Relaxed crystal structures

La4Al3O10 (I4/mmm), relaxed in PBEsol:
{"group": "I4/mmm", "cell": {"a": 3.763, "c": 27.563}, "sites": [["La", "4e", 0, 0, 0.2963], ["La", "4e", 0, 0, 0.4318], ["Al", "2a", 0, 0, 0], ["Al", "4e", 0, 0, 0.1376], ["O", "4c", 0, 0.5, 0], ["O", "4e", 0, 0, 0.0687], ["O", "4e", 0, 0, 0.209], ["O", "8g", 0, 0.5, 0.1372]]}

La4SiO2 (R-3m), relaxed in r2SCAN+rVV10:
{"group": "R-3m", "cell": {"a": 3.791, "c": 40.206}, "sites": [["Si", "3a", 0, 0, 0], ["La", "6c", 0, 0, 0.3858], ["La", "6c", 0, 0, 0.1229], ["O", "6c", 0, 0, 0.2461]]}
